Relaxed structures: P63/mmc MoS2(0001) on Cmce KO(111)

9 cells of MoS2(0001) on 2 of KO(111), with [2-1-10] along [10-1]; the film is strained by +1.1% and −3.1% in the plane and +1.1% along its normal. The learned potential PET-MAD placed the film on the substrate, for up to three pairs of terminations. DFT then relaxed up to 6 Å on each side of the interface, with the rest of the substrate held and the rest of the film rigid, and the same atoms of each slab alone.

The interface (40 K, 36 Mo, 40 O and 72 S atoms), relaxed in r2SCAN+rVV10:
188
Lattice="4.6252 8.017 0 -4.9752 8.017 0 0 0 56" pbc="T T F"
K -0.99 3.9 6.804
K -1.164 11.917 6.804
K -2.613 7.412 7.316
K 2.187 7.412 7.316
O 1.415 4.815 7.36
O 1.24 12.832 7.36
O -1.145 9.549 7.949
O 3.655 9.549 7.949
O -0.094 0.316 8.093
O -0.269 8.333 8.093
O -2.529 5.035 8.587
O 2.272 5.035 8.587
K -3.556 10.454 8.616
K 1.245 10.454 8.616
K -0.103 5.983 9.309
K -0.278 14 9.309
K -1.068 9.031 10.533
K 3.733 9.031 10.533
K -2.456 4.49 11.223
K 2.344 4.49 11.223
O -3.454 9.953 11.23
O 1.346 9.953 11.23
O -0.967 6.648 11.753
O 3.834 6.648 11.753
O -0.083 5.428 11.905
O -0.258 13.445 11.905
K -3.377 7.585 12.441
K 1.424 7.585 12.441
O -2.571 10.147 12.435
O 2.229 10.147 12.435
K 0.014 3.055 13.138
K -0.161 11.072 13.138
K -0.889 6.15 14.362
K -1.064 14.167 14.362
O -3.279 7.075 15.066
O 1.521 7.075 15.066
K -2.474 9.637 15.06
K 2.327 9.637 15.06
O -0.792 3.777 15.596
O -0.967 11.794 15.596
O 0.092 2.557 15.748
O -0.083 10.574 15.748
K 1.599 4.715 16.284
O -2.396 7.276 16.279
O 2.404 7.276 16.279
K 1.424 12.732 16.284
K -4.786 8.202 16.982
K 0.014 8.202 16.982
K -0.714 3.279 18.206
K -0.889 11.296 18.206
O 1.696 4.205 18.909
K -2.299 6.767 18.904
K 2.502 6.767 18.904
O 1.521 12.222 18.909
O -0.792 8.924 19.44
O 4.009 8.924 19.44
O -4.719 7.71 19.584
O 0.082 7.71 19.582
O -2.226 4.405 20.113
K -3.216 9.863 20.149
K 1.579 9.864 20.146
O -2.401 12.422 20.114
K 0.195 5.332 20.805
K 0.024 13.356 20.812
K 4.016 8.355 22.048
K -0.782 8.348 22.054
K -2.143 3.929 22.784
O -3.177 9.284 22.786
O 1.599 9.314 22.782
K -2.313 11.952 22.792
O -0.579 6.025 23.261
O -0.749 14.072 23.272
O 0.268 4.838 23.409
O 0.098 12.886 23.417
O -2.249 9.566 23.913
O 2.524 9.563 23.919
K 1.722 6.996 24.226
K -3.048 6.975 24.293
K 0.284 2.377 24.605
K 0.118 10.501 24.639
S -1.352 6.281 27.44
S 0.193 8.937 27.448
S -3.014 8.951 27.437
S 3.393 8.953 27.437
S -1.473 11.625 27.438
S 1.738 11.625 27.436
S 0.075 14.299 27.439
S 0.309 3.621 27.467
S 1.85 6.276 27.453
Mo -1.281 2.725 29.014
Mo -2.937 5.399 29.008
Mo 0.259 5.409 29.019
Mo -4.596 8.075 29.013
Mo -1.404 8.071 29.01
Mo 1.813 8.072 29.013
Mo -3.05 10.74 29.013
Mo 0.147 10.744 29.004
Mo -1.509 13.415 29.009
S 0.309 3.609 30.583
S -1.357 6.283 30.583
S 1.855 6.28 30.583
S -3.01 8.951 30.584
S 0.191 8.952 30.575
S 3.393 8.953 30.585
S -1.462 11.622 30.578
S 1.729 11.623 30.577
S 0.076 14.296 30.578
S -1.294 2.748 33.682
S -2.952 5.42 33.682
S 0.248 5.42 33.682
S -4.611 8.093 33.682
S -1.41 8.093 33.682
S 1.79 8.093 33.682
S -3.069 10.765 33.682
S 0.131 10.765 33.682
S -1.527 13.437 33.682
Mo 0.294 3.628 35.248
Mo -1.365 6.3 35.248
Mo 1.835 6.3 35.248
Mo -3.023 8.972 35.248
Mo 0.177 8.972 35.248
Mo 3.377 8.972 35.248
Mo -1.481 11.645 35.248
Mo 1.719 11.645 35.248
Mo 0.06 14.317 35.248
S -1.292 2.748 36.812
S -2.95 5.42 36.812
S 0.25 5.42 36.812
S -4.608 8.092 36.812
S -1.408 8.092 36.812
S 1.792 8.092 36.812
S -3.067 10.765 36.812
S 0.134 10.765 36.812
S -1.525 13.437 36.812
S 0.296 3.636 39.954
S -1.362 6.308 39.954
S 1.838 6.308 39.954
S -3.021 8.981 39.954
S 0.179 8.981 39.954
S 3.38 8.981 39.954
S -1.479 11.653 39.954
S 1.721 11.653 39.954
S 0.063 14.325 39.954
Mo -1.291 2.756 41.519
Mo -2.949 5.428 41.519
Mo 0.251 5.428 41.519
Mo -4.608 8.101 41.519
Mo -1.408 8.101 41.519
Mo 1.792 8.101 41.519
Mo -3.066 10.773 41.519
Mo 0.134 10.773 41.519
Mo -1.524 13.445 41.519
S 0.295 3.636 43.083
S -1.363 6.308 43.083
S 1.837 6.308 43.083
S -3.022 8.98 43.083
S 0.178 8.98 43.083
S 3.379 8.98 43.083
S -1.48 11.653 43.083
S 1.72 11.653 43.083
S 0.062 14.325 43.083
S -1.278 2.752 46.135
S -2.936 5.425 46.135
S 0.264 5.425 46.135
S -4.594 8.097 46.135
S -1.394 8.097 46.135
S 1.806 8.097 46.135
S -3.053 10.77 46.135
S 0.147 10.77 46.135
S -1.511 13.442 46.135
Mo 0.309 3.634 47.699
Mo -1.349 6.306 47.699
Mo 1.851 6.306 47.699
Mo -3.007 8.979 47.699
Mo 0.193 8.979 47.699
Mo 3.393 8.979 47.699
Mo -1.465 11.651 47.699
Mo 1.735 11.651 47.699
Mo 0.076 14.323 47.699
S -1.276 2.752 49.263
S -2.935 5.425 49.263
S 0.265 5.425 49.263
S -4.593 8.097 49.263
S -1.393 8.097 49.263
S 1.807 8.097 49.263
S -3.052 10.769 49.263
S 0.149 10.769 49.263
S -1.51 13.441 49.263

The strained slab of P63/mmc MoS2(0001) alone (36 Mo and 72 S atoms), relaxed in r2SCAN+rVV10:
108
Lattice="4.6252 8.017 0 -4.9752 8.017 0 0 0 35.84" pbc="T T F"
S 0.304 3.621 7.041
S -1.355 6.295 7.041
S 1.846 6.294 7.041
S -3.013 8.966 7.041
S 0.187 8.966 7.041
S 3.387 8.966 7.04
S -1.471 11.638 7.04
S 1.729 11.639 7.041
S 0.071 14.31 7.041
Mo -1.282 2.74 8.604
Mo -2.941 5.412 8.604
Mo 0.26 5.412 8.604
Mo -4.599 8.084 8.604
Mo -1.399 8.083 8.604
Mo 1.801 8.084 8.604
Mo -3.057 10.756 8.604
Mo 0.143 10.756 8.604
Mo -1.516 13.429 8.604
S 0.305 3.62 10.168
S -1.354 6.293 10.168
S 1.846 6.293 10.168
S -3.012 8.965 10.168
S 0.188 8.965 10.168
S 3.388 8.965 10.168
S -1.47 11.637 10.168
S 1.73 11.637 10.168
S 0.071 14.31 10.168
S -1.269 2.737 13.219
S -2.927 5.409 13.219
S 0.273 5.409 13.219
S -4.585 8.082 13.219
S -1.385 8.082 13.219
S 1.815 8.082 13.219
S -3.044 10.754 13.219
S 0.156 10.754 13.219
S -1.502 13.426 13.219
Mo 0.319 3.617 14.784
Mo -1.34 6.289 14.784
Mo 1.861 6.289 14.784
Mo -2.998 8.961 14.784
Mo 0.202 8.961 14.784
Mo 3.402 8.961 14.784
Mo -1.456 11.634 14.784
Mo 1.744 11.634 14.784
Mo 0.085 14.306 14.784
S -1.266 2.736 16.349
S -2.925 5.409 16.349
S 0.275 5.409 16.349
S -4.583 8.081 16.349
S -1.383 8.081 16.349
S 1.817 8.081 16.349
S -3.042 10.753 16.349
S 0.159 10.753 16.349
S -1.5 13.426 16.349
S 0.321 3.625 19.491
S -1.337 6.297 19.491
S 1.863 6.297 19.491
S -2.996 8.97 19.491
S 0.204 8.97 19.491
S 3.405 8.97 19.491
S -1.454 11.642 19.491
S 1.746 11.642 19.491
S 0.088 14.314 19.491
Mo -1.266 2.745 21.055
Mo -2.924 5.417 21.055
Mo 0.276 5.417 21.055
Mo -4.583 8.089 21.055
Mo -1.383 8.09 21.055
Mo 1.818 8.089 21.055
Mo -3.041 10.762 21.055
Mo 0.159 10.762 21.055
Mo -1.499 13.434 21.055
S 0.32 3.625 22.62
S -1.338 6.297 22.62
S 1.862 6.297 22.62
S -2.997 8.969 22.62
S 0.204 8.969 22.62
S 3.404 8.969 22.62
S -1.455 11.642 22.62
S 1.745 11.642 22.62
S 0.087 14.314 22.62
S -1.253 2.741 25.671
S -2.911 5.414 25.671
S 0.289 5.414 25.671
S -4.569 8.086 25.671
S -1.369 8.086 25.671
S 1.831 8.086 25.671
S -3.027 10.758 25.671
S 0.173 10.758 25.671
S -1.486 13.431 25.671
Mo 0.335 3.623 27.236
Mo -1.324 6.295 27.236
Mo 1.876 6.295 27.236
Mo -2.982 8.967 27.236
Mo 0.218 8.967 27.236
Mo 3.418 8.967 27.236
Mo -1.44 11.64 27.236
Mo 1.76 11.64 27.236
Mo 0.101 14.312 27.236
S -1.251 2.741 28.8
S -2.91 5.413 28.8
S 0.29 5.413 28.8
S -4.568 8.086 28.8
S -1.368 8.086 28.8
S 1.832 8.086 28.8
S -3.026 10.758 28.8
S 0.174 10.758 28.8
S -1.485 13.43 28.8
